Relaxed structures: amorphous Al70Hf19Ti11 oxide

A learned potential made each cell by melting and quenching, and DFT then relaxed it at 0 K.

A cell of the glass, with its volume free (Al26Hf7O61Ti4), relaxed in r2SCAN+rVV10:
98
Lattice="10.3251 0 0 0 10.3251 0 0 0 10.3251" pbc="T T T"
O 3.857 2.641 0.06
Al 5.101 7.397 0.203
O 6.209 3.747 0.495
O 1.18 5.482 0.515
O 9.209 7.449 0.617
O 6.68 6.69 0.686
Hf 8.97 9.527 0.727
Hf 7.453 2.068 0.892
O 4.336 5.988 0.927
Al 0.816 7.365 0.995
O 1.428 2.672 1.122
Al 1.135 0.759 1.18
O 2.917 0.356 1.307
O 0.574 9.292 1.279
O 4.882 8.753 1.387
O 9.259 1.107 1.539
Al 3.997 1.729 1.558
Al 5.952 5.178 1.596
O 5.723 1.218 1.69
Al 0.883 4.249 1.788
O 2.43 7.543 1.918
Al 3.236 9.112 2.009
O 7.745 8.827 2.2
O 9.738 3.614 2.477
Al 3.403 6.003 2.486
Ti 8.414 6.951 2.531
O 7.583 5.302 2.577
O 10.291 6.675 2.582
Al 6.092 9.089 2.683
O 7.483 2.508 2.947
O 0.969 0.966 3.017
O 4.825 4.936 3.033
O 1.971 5.017 2.97
Al 9.734 1.799 3.167
O 4.094 2.356 3.225
Al 5.89 1.752 3.472
Al 8.403 3.963 3.643
O 5.72 7.633 3.621
O 3.235 9.648 3.745
O 5.84 10.316 3.969
Ti 1.239 6.621 4.062
Al 1.569 10.162 4.2
O 3.206 6.713 4.275
O 8.479 7.457 4.274
Al 4.371 3.82 4.366
O 0.777 8.576 4.357
O 9.141 0.233 4.516
O 9.454 2.754 4.684
Al 9.412 8.862 4.836
O 5.813 2.846 4.876
Al 4.465 9.881 5.019
O 7.781 4.812 5.088
Ti 4.987 6.929 5.068
O 0.164 5.955 5.234
O 1.686 0.774 5.642
O 4.969 5.143 5.673
Al 9.171 1.474 5.793
O 3.203 3.563 5.778
Al 2.918 1.886 6.143
O 4.331 8.451 6.085
O 4.395 0.864 6.192
O 6.59 7.063 6.244
Hf 8.624 6.298 6.307
Hf 6.718 3.703 6.45
O 9.24 8.365 6.503
O 7.648 1.882 6.629
Al 3.821 4.835 7.109
O 9.876 0.898 7.296
O 2.945 6.478 7.434
O 1.488 9.016 7.424
O 8.269 4.563 7.481
Al 3.359 8.238 7.707
O 6.482 9.711 7.651
Al 1.238 0.447 7.836
O 2.436 1.769 7.794
O 10.219 6.37 7.765
Al 6.417 7.937 7.762
Al 4.969 0.387 7.876
O 5.368 4.22 7.94
Ti 10.302 8.219 8.088
Hf 7.974 0.689 8.332
O 7.846 7.174 8.434
O 3.681 9.768 8.487
O 2.96 4.302 8.599
O 5.81 1.721 8.668
O 0.474 3.859 8.712
Hf 1.474 5.705 8.822
O 5.002 7.572 8.786
Al 9.07 3.925 8.903
O 9.268 9.458 9.03
O 8.392 2.387 9.38
Al 5.203 3.228 9.407
Hf 1.976 2.722 9.496
O 1.235 7.626 9.538
O 1.04 0.871 9.64
Al 8.101 6.44 9.973
O 8.722 4.903 10.237
O 7.395 0.25 10.288

A cell of the glass, with its volume free (Al26Hf7O61Ti4), relaxed in r2SCAN+rVV10:
98
Lattice="10.2578 0 0 0 10.2578 0 0 0 10.2578" pbc="T T T"
O 8.925 8.654 0.256
O 9.846 3.667 0.507
Hf 4.489 6.782 0.545
Hf 3.949 10 0.487
O 10.083 0.865 0.658
Ti 1.01 4.641 0.73
O 6.248 7.82 0.67
O 7.548 1.932 0.926
O 4.931 2.25 0.897
O 2.311 0.762 1.07
Al 3.584 3.45 1.394
O 3.839 5.221 1.624
O 7.722 5.708 1.566
O 3.569 8.307 1.644
O 7.431 9.74 1.786
Ti 6.349 1.073 2.016
O 1.885 3.215 2.105
Hf 9.499 9.779 2.129
O 4.864 10.216 2.295
O 0.712 5.444 2.441
Al 1.549 1.418 2.529
Hf 7.242 7.408 2.467
O 5.239 6.855 2.831
O 9.327 7.873 2.763
O 0.992 9.976 3.13
O 4.187 3.514 3.171
Al 4.625 8.613 3.174
O 0.062 2.204 3.285
Al 0.712 3.866 3.426
Al 4.557 5.247 3.39
Al 9.761 6.287 3.54
O 6.022 1.664 3.727
O 2.793 1.223 3.826
O 8.627 0.308 3.964
O 6.332 8.767 3.965
Al 4.247 2.102 4.109
O 9.382 4.534 4.077
O 7.954 6.434 4.165
Al 9.247 1.864 4.605
O 5.936 4.882 4.612
O 3.606 8.934 4.627
Al 2.08 9.97 4.63
O 3.598 5.82 4.901
O 0.651 6.814 4.904
Al 7.577 9.494 4.922
O 1.455 4.084 5.047
Ti 7.844 4.871 5.124
O 7.903 2.88 5.241
Al 6.472 1.929 5.413
Al 1.947 5.744 5.528
O 0.558 9.435 5.736
O 4.784 2.234 5.797
O 0.058 1.944 6
Al 5.031 5.581 6.039
O 8.361 8.321 5.979
O 7.081 0.44 6.118
Al 10.095 7.879 6.088
O 2.432 0.543 6.268
Al 4.267 8.598 6.288
O 5.518 7.314 6.439
O 8.951 5.817 6.491
Al 0.848 3.438 6.672
Al 0.744 0.557 6.818
O 6.651 5.079 6.949
O 2.81 7.816 6.933
O 4.908 9.993 7.213
O 1.436 5.296 7.252
Hf 7.412 7.051 7.313
Hf 3.705 1.499 7.5
O 2.318 2.959 7.544
O 4.252 4.809 7.453
Al 6.59 0.018 7.803
O 0.021 7.516 7.818
O 9.887 3.705 8.047
Al 9.938 5.549 8.06
Al 5.785 4.294 8.326
Al 2.76 4.567 8.395
O 7.185 8.741 8.442
O 0.269 0.906 8.467
O 5.213 2.576 8.465
O 7.587 1.266 8.606
Ti 2.507 7.762 8.698
O 2.9 0.49 9.028
O 8.386 6.242 8.993
O 7.303 3.669 9.405
O 3.03 6.162 9.351
O 4.036 8.392 9.41
Hf 9.141 2.256 9.475
O 5.756 5.568 9.616
Al 10.017 7.688 9.589
Al 6.294 2.072 9.82
O 0.463 6.026 9.804
O 1.237 8.766 9.782
Al 1.262 0.35 9.879
O 5.885 0.178 9.979
O 2.523 3.826 10.053
Al 7.454 5.278 10.191
Al 7.201 9.121 10.239

A cell of the glass, with its volume free (Al26Hf7O61Ti4), relaxed in r2SCAN+rVV10:
98
Lattice="10.3996 0 0 0 10.3996 0 0 0 10.3996" pbc="T T T"
Al 1.65 1.101 0.221
O 8.648 5.515 0.227
O 1.124 9.781 0.151
O 7.172 8.475 0.251
O 1.201 4.595 0.418
Hf 10.252 6.456 0.378
O 5.304 1.587 0.63
Al 9.02 1.928 0.593
O 8.426 0.254 0.737
Al 7.345 4.538 0.755
O 0.286 1.894 1.154
O 9.678 8.237 1.25
O 8.019 3.069 1.574
Al 4.476 4.621 1.587
O 6.065 5.354 1.688
Al 0.741 9.08 1.738
O 2.58 1.258 1.779
O 2.282 8.189 1.792
Hf 7.079 9.474 2.042
Al 1.525 4.717 2.132
Ti 4.403 1.227 2.156
O 3.107 5.483 2.272
O 5.24 9.989 2.318
O 0.389 6.028 2.429
O 4.561 3.146 2.534
Al 1.08 1.643 2.796
Al 3.16 7.132 2.938
O 0.464 10.316 2.883
O 7.318 7.785 3.119
O 1.263 3.432 3.233
Al 7.966 3.415 3.344
Al 6.473 6.059 3.415
O 7.979 5.11 3.503
O 4.826 7.262 3.478
O 7.912 10.286 3.679
O 9.225 2.434 4.116
Al 0.429 6.588 4.116
O 4.248 1.287 4.159
O 10.106 8.175 4.249
O 6.721 2.49 4.29
Al 4.99 3.032 4.27
O 5.428 4.857 4.412
O 2.141 6.975 4.395
O 1.195 1.386 4.619
Al 0.477 10.035 4.627
Hf 8.183 8.49 4.855
Hf 0.434 3.196 5.175
Al 5.119 7.7 5.153
O 2.023 9.52 5.238
Al 3.464 0.222 5.312
Hf 7.985 1.178 5.279
O 0.097 5.298 5.33
O 6.699 6.982 5.416
O 4.334 9.119 5.672
O 9.478 10.127 5.724
O 4.071 3.369 5.76
O 7.002 9.795 6.013
Al 4.741 4.975 6.061
O 4.121 6.611 6.186
Hf 2.573 7.911 6.319
O 8.782 7.484 6.619
O 9.442 2.799 6.754
O 1.537 3.049 6.814
O 3.207 0.979 6.89
Al 10.107 5.897 7.012
O 0.813 7.309 7.036
Al 7.229 6.46 7.101
O 7.116 1.658 7.175
Al 3.257 2.77 7.189
O 5.999 4.755 7.338
O 8.489 5.217 7.427
Ti 9.876 8.802 7.619
O 0.685 10.054 7.694
Al 7.005 10.333 7.673
O 3.391 4.603 7.914
Hf 7.767 3.418 7.988
Al 2.246 0.236 8.159
Al 0.278 2.933 8.173
O 6.333 7.415 8.189
O 2.845 8.82 8.18
O 0.555 4.832 8.338
O 4.554 2.48 8.48
O 8.454 9.789 8.503
O 5.727 10.107 8.835
Al 4.981 4.183 8.87
O 1.459 1.855 9.01
O 9.76 7.827 9.229
O 9.148 2.679 9.326
Ti 2.223 5.131 9.344
Al 4.783 1.057 9.483
Al 5.874 8.391 9.485
O 6.613 3.917 9.649
O 3.2 0.301 9.746
O 1.893 6.855 9.764
Ti 2.761 8.576 10.062
Al 8.794 9.102 10.188
O 3.967 4.624 10.293
O 4.407 8.1 10.389

A cell of the glass, with its volume free (Al26Hf7O61Ti4), relaxed in r2SCAN+rVV10:
98
Lattice="10.3225 0 0 0 10.3225 0 0 0 10.3225" pbc="T T T"
O 2.174 4.032 0.324
O 8.065 5.306 0.32
O 3.864 1.912 0.406
O 1.971 7.638 0.526
O 5.976 3.503 0.586
Hf 8.006 3.314 0.911
Al 9.155 6.714 0.933
O 6.093 0.294 1.134
Al 6.253 7.254 1.138
Al 5.005 4.903 1.203
O 7.801 7.908 1.336
O 3.695 6.108 1.36
Al 2.793 2.974 1.47
O 0.064 5.41 1.453
Al 0.515 0.88 1.636
Al 5.434 2.015 1.635
O 4.938 8.29 1.772
O 9.719 2.672 1.858
O 10.023 7.844 2.05
Al 1.379 8.096 2.1
O 1.625 9.806 2.227
O 4.297 3.584 2.336
O 1.883 1.839 2.422
O 7.149 2.212 2.414
O 5.928 5.932 2.488
O 9.402 0.286 2.589
Al 5.334 9.817 2.649
O 4.439 1.009 2.812
Ti 10.129 4.346 2.93
O 8.288 4.5 2.957
Hf 8.702 8.772 3.193
Al 2.765 0.394 3.256
Al 8.685 1.77 3.299
O 1.671 4.154 3.33
Hf 4.028 7.085 3.262
O 2.02 7.097 3.414
O 6.788 9.605 3.622
O 7.979 6.993 3.825
O 3.729 9.212 3.797
Al 7.073 5.447 3.855
Al 4.433 3.939 4.089
O 10.062 2.535 4.355
O 3.636 5.44 4.391
Al 1.629 2.741 4.503
O 6.062 4.169 4.637
Al 1.82 5.585 4.575
O 10.253 5.556 4.572
O 1.961 0.981 4.773
O 8.031 1.208 4.891
O 5.129 7.605 4.934
O 9.932 8.343 4.88
O 3.634 2.715 4.968
Al 9.046 6.738 5.222
Al 6.85 10.271 5.302
Al 4.018 8.97 5.632
O 5.095 0.161 5.744
O 1.558 4.01 5.835
O 7.409 5.811 5.791
Al 9.217 2.033 6.016
Al 4.441 1.765 6.19
O 1.985 6.61 6.172
O 2.259 9.195 6.198
Al 0.787 8.11 6.315
O 7.365 8.92 6.279
Al 1.816 0.549 6.454
O 9.11 3.728 6.528
Al 6.311 4.362 6.482
Hf 6.266 7.352 6.676
O 5.794 2.644 6.82
Ti 0.171 4.794 6.779
O 0.315 1.271 6.932
O 9.791 6.75 6.876
O 5.029 5.536 6.985
Al 3.496 6.427 7.148
O 4.369 8.032 7.242
O 3.18 1.283 7.41
O 8.188 1.365 7.388
O 0.025 9.034 7.72
O 7.019 4.117 8.232
Al 6.946 2.285 8.253
O 7.512 6.941 8.295
Al 9.148 7.798 8.377
O 0.575 4.693 8.498
Hf 9.641 0.516 8.638
O 5.708 0.905 8.803
O 2.953 6.344 8.824
Ti 3.853 0.91 9.203
Al 7.046 5.535 9.222
O 8.368 9.362 9.23
O 3.395 9.633 9.622
O 9.939 6.971 9.706
O 7.994 1.888 9.787
O 5.801 8.503 9.79
Ti 6.722 9.989 9.867
Hf 1.346 5.665 10.036
Hf 3.814 7.654 10.09
O 0.429 0.845 10.208
O 5.622 6.086 10.197

A cell of the glass, with its volume free (Al26Hf7O61Ti4), relaxed in r2SCAN+rVV10:
98
Lattice="10.1695 0 0 0 10.1695 0 0 0 10.1695" pbc="T T T"
Al 4.547 2.197 0.107
O 2.266 4.107 0.144
O 6.383 6.193 0.115
O 2.977 1.558 0.2
Hf 7.075 0.598 0.484
Al 0.556 4.392 0.556
Al 8.107 6.12 0.61
O 8.865 4.527 0.703
O 8.66 9.394 0.707
Ti 3.668 4.88 0.826
Hf 5.177 8.071 0.816
Al 2.311 0.05 1.048
O 7.987 2.235 1.179
O 3.771 6.589 1.427
O 3.505 8.981 1.497
O 0.892 5.995 1.697
O 1.053 8.893 1.711
O 5.156 1.972 1.778
O 6.069 9.659 1.816
O 0.266 3.27 2.144
O 8.39 6.744 2.234
Ti 9.483 9.105 2.259
Al 8.648 3.502 2.393
O 3.687 4.058 2.481
O 6.879 4.224 2.53
Hf 2.286 7.498 2.462
O 2.363 1.094 2.565
O 9.93 0.599 2.896
O 5.783 7.441 2.879
Al 3.681 2.252 2.978
Al 6.28 2.633 3.011
Al 9.911 6.114 3.045
Al 0.967 2.049 3.183
Al 6.241 9.045 3.479
O 7.857 2.211 3.73
Hf 6.692 5.838 3.732
O 8.005 9.346 3.683
O 9.118 4.759 3.854
O 10.153 7.725 3.882
O 2.344 2.956 4.126
O 1.946 5.971 4.071
O 5.039 2.31 4.221
Al 3.16 4.646 4.307
O 2.707 8.383 4.267
Al 8.895 0.905 4.352
O 4.861 5.29 4.523
O 5.205 9.816 4.641
O 0.115 2.076 4.833
O 7.53 7.141 5.11
Al 8.878 8.307 5.184
O 7.042 4.659 5.476
Ti 1.515 7.354 5.482
Al 3.62 9.277 5.522
Al 5.189 1.218 5.73
Hf 9.033 3.884 5.816
O 9.05 9.998 5.751
O 3.413 0.868 5.893
Hf 1.927 2.287 6.103
O 3.382 4.045 6.086
Al 5.256 4.306 6.072
O 10.037 7.421 6.37
O 0.76 3.962 6.548
O 2.072 8.89 6.647
O 8.29 2.217 6.651
O 5.572 2.693 6.731
Al 7.233 6.241 6.692
O 2.314 6.288 6.693
O 4.466 8.22 6.701
O 6.159 0.327 7.059
O 8.771 5.452 7.161
Al 9.128 0.737 7.336
O 5.754 5.45 7.429
O 0.756 1.04 7.451
O 7.158 7.802 7.583
Al 5.718 8.907 7.819
Al 6.741 1.986 7.878
Hf 2.242 4.617 8.009
O 2.586 2.648 8.053
Al 10.002 6.526 8.105
Ti 3.136 7.519 8.057
O 9.394 9.313 8.148
Al 0.992 9.365 8.119
O 1.347 7.678 8.669
O 7.261 3.617 8.837
O 8.197 1.27 8.892
O 3.545 5.925 8.928
O 0.605 5.212 8.969
Al 8.158 8.466 8.995
Al 6.049 4.884 9.067
O 4.324 8.489 9.128
Al 1.543 1.722 9.173
O 5.74 1.411 9.359
O 8.905 6.979 9.484
O 6.586 9.057 9.547
O 1.42 10.163 9.64
O 0.194 2.757 9.705
Al 8.612 2.913 9.76
O 4.863 3.906 9.96

A cell of the glass, with its volume free (Al26Hf7O61Ti4), relaxed in r2SCAN+rVV10:
98
Lattice="10.2934 0 0 0 10.2934 0 0 0 10.2934" pbc="T T T"
O 8.256 3.521 0.138
O 4.783 2.315 0.223
Al 4.023 3.907 0.259
Hf 3.291 8.498 0.42
O 2.202 0.741 0.702
O 7.52 0.927 0.806
O 7.113 5.537 0.805
Al 6.253 7.109 0.928
Al 9.056 7.683 1.001
O 4.467 6.887 1.181
O 7.45 8.411 1.198
O 0.05 4.564 1.35
Hf 5.236 0.765 1.606
Al 8.536 4.739 1.625
O 1.843 8.142 1.556
O 9.791 8.981 1.947
O 4.048 4.116 2.022
O 4.195 9.345 2.112
Al 2.179 1.324 2.292
O 8.921 6.481 2.34
Hf 8.128 10.052 2.354
O 3.804 1.598 2.788
Al 1.03 4.512 2.796
O 2.173 5.864 2.801
O 6.192 2.268 2.922
O 1.271 2.746 2.948
Al 0.985 8.819 2.906
Hf 4.211 5.936 2.968
O 6.096 7.196 3.004
O 6.296 10.03 3.061
O 8.336 4.079 3.226
O 1.235 0.22 3.29
O 9.005 1.244 3.385
Al 4.663 3.043 3.404
Al 5.121 8.728 3.555
Ti 7.802 7.004 3.811
O 5.491 4.63 4.035
Al 0.353 1.623 4.06
Hf 7.645 2.599 4.241
O 3.818 7.571 4.301
O 8.154 8.729 4.328
O 0.55 5.022 4.412
O 0.923 7.906 4.436
Al 1.831 6.323 4.586
O 3.253 5.178 4.869
O 4.215 2.766 5.179
O 9.643 2.605 5.329
O 7.369 6.242 5.322
O 5.6 8.942 5.29
O 1.464 1.478 5.504
O 7.33 0.952 5.74
Al 0.078 4.151 5.814
Ti 4.667 4.672 5.755
Al 7.237 9.459 5.763
O 6.977 3.518 6.094
Al 4.252 8.033 6.081
Al 1.001 8.268 6.238
O 1.862 6.554 6.411
O 2.644 9.043 6.374
Al 7.642 5.084 6.588
O 10.127 9.83 6.567
Hf 2.893 2.379 6.656
O 9.354 5.154 6.725
O 4.888 6.357 6.803
Ti 0.088 1.277 6.867
O 1.346 3.721 6.916
Al 7.218 1.985 7.212
O 3.743 4.106 7.376
O 10.112 7.573 7.399
O 7.595 8.797 7.432
O 4.691 8.798 7.711
O 4.053 1.157 7.809
O 8.909 2.077 7.833
Al 3.238 9.818 7.847
O 1.514 1.275 8.017
Hf 2.175 5.372 8.046
Al 9.231 8.86 8.238
O 7.567 5.496 8.31
Al 9.357 6.173 8.288
O 6.732 0.588 8.39
O 6.486 2.889 8.625
Al 4.902 6.482 8.639
Al 6.167 9.164 8.644
O 0.353 5.18 8.999
Al 5.315 1.469 9.068
O 3.197 6.797 9.062
O 2.181 9.372 9.161
O 9.686 10.23 9.308
O 6.005 7.574 9.485
Al 6.865 4.43 9.588
O 5.112 4.935 9.564
O 9.142 7.471 9.58
Al 1.1 0.545 9.656
Ti 8.572 1.772 9.751
O 2.403 3.999 9.873
O 5.036 10.074 10.01
O 0.102 2.162 10.122
Al 0.656 3.863 10.157
